Relaxed crystal structures

CsC8 (P6/mmm), relaxed in r2SCAN:
{"group": "P6/mmm", "cell": {"a": 4.95, "c": 6.047}, "sites": [["Cs", "1a", 0, 0, 0], ["C", "2d", "1/3", "2/3", 0.5], ["C", "6m", 0.1665, 0.333, 0.5]]}

Zr2Al3C4 (P63/mmc), relaxed in r2SCAN:
{"group": "P6_3/mmc", "cell": {"a": 3.349, "c": 22.228}, "sites": [["Zr", "4f", "1/3", "2/3", 0.5587], ["Al", "2c", "1/3", "2/3", 0.25], ["Al", "4e", 0, 0, 0.1597], ["C", "2a", 0, 0, 0], ["C", "2b", 0, 0, 0.25], ["C", "4f", "1/3", "2/3", 0.1289]]}

LaC2 (I4/mmm), relaxed in r2SCAN:
{"group": "I4/mmm", "cell": {"a": 3.954, "c": 6.577}, "sites": [["La", "2a", 0, 0, 0], ["C", "4e", 0, 0, 0.4021]]}

RbC8 (Fddd), relaxed in r2SCAN:
{"group": "Fddd", "origin": 2, "cell": {"a": 4.949, "b": 8.572, "c": 22.651}, "sites": [["Rb", "8a", 0.125, 0.125, 0.125], ["C", "32h", 0.1249, 0.2917, 0.5012], ["C", "32h", 0.125, 0.2916, 1]]}

KC8 (Fddd), relaxed in r2SCAN:
{"group": "Fddd", "origin": 2, "cell": {"a": 4.952, "b": 8.578, "c": 21.233}, "sites": [["K", "8a", 0.125, 0.125, 0.125], ["C", "32h", 0.1249, 0.2917, 0.5012], ["C", "32h", 0.1248, 0.2917, 1]]}

ThBC (P4122), relaxed in r2SCAN:
{"group": "P4_122", "cell": {"a": 3.791, "c": 25.366}, "sites": [["Th", "8d", 0.1875, 0.3072, 0.0707], ["B", "8d", 0.196, 0.3512, 0.2269], ["C", "8d", 0.185, 0.3062, 0.1683]]}

NdDyC4 (C2/m), relaxed in r2SCAN:
{"group": "C2/m", "cell": {"a": 7.42, "b": 3.741, "c": 7.291, "beta": 118.55}, "sites": [["Nd", "2a", 0, 0, 0], ["Dy", "2d", 0, 0.5, 0.5], ["C", "4i", 0.194, 0, 0.7865], ["C", "4i", 0.2983, 0, 0.6868]]}

GdDyC4 (Cmmm), relaxed in r2SCAN:
{"group": "Cmmm", "cell": {"a": 5.22, "b": 6.225, "c": 5.219}, "sites": [["Gd", "2a", 0, 0, 0], ["Dy", "2c", 0.5, 0, 0.5], ["C", "4i", 0, 0.3963, 0], ["C", "4j", 0, 0.1039, 0.5]]}

CeC2 (I4/mmm), relaxed in r2SCAN:
{"group": "I4/mmm", "cell": {"a": 3.812, "c": 6.394}, "sites": [["Ce", "2a", 0, 0, 0], ["C", "4e", 0, 0, 0.3984]]}
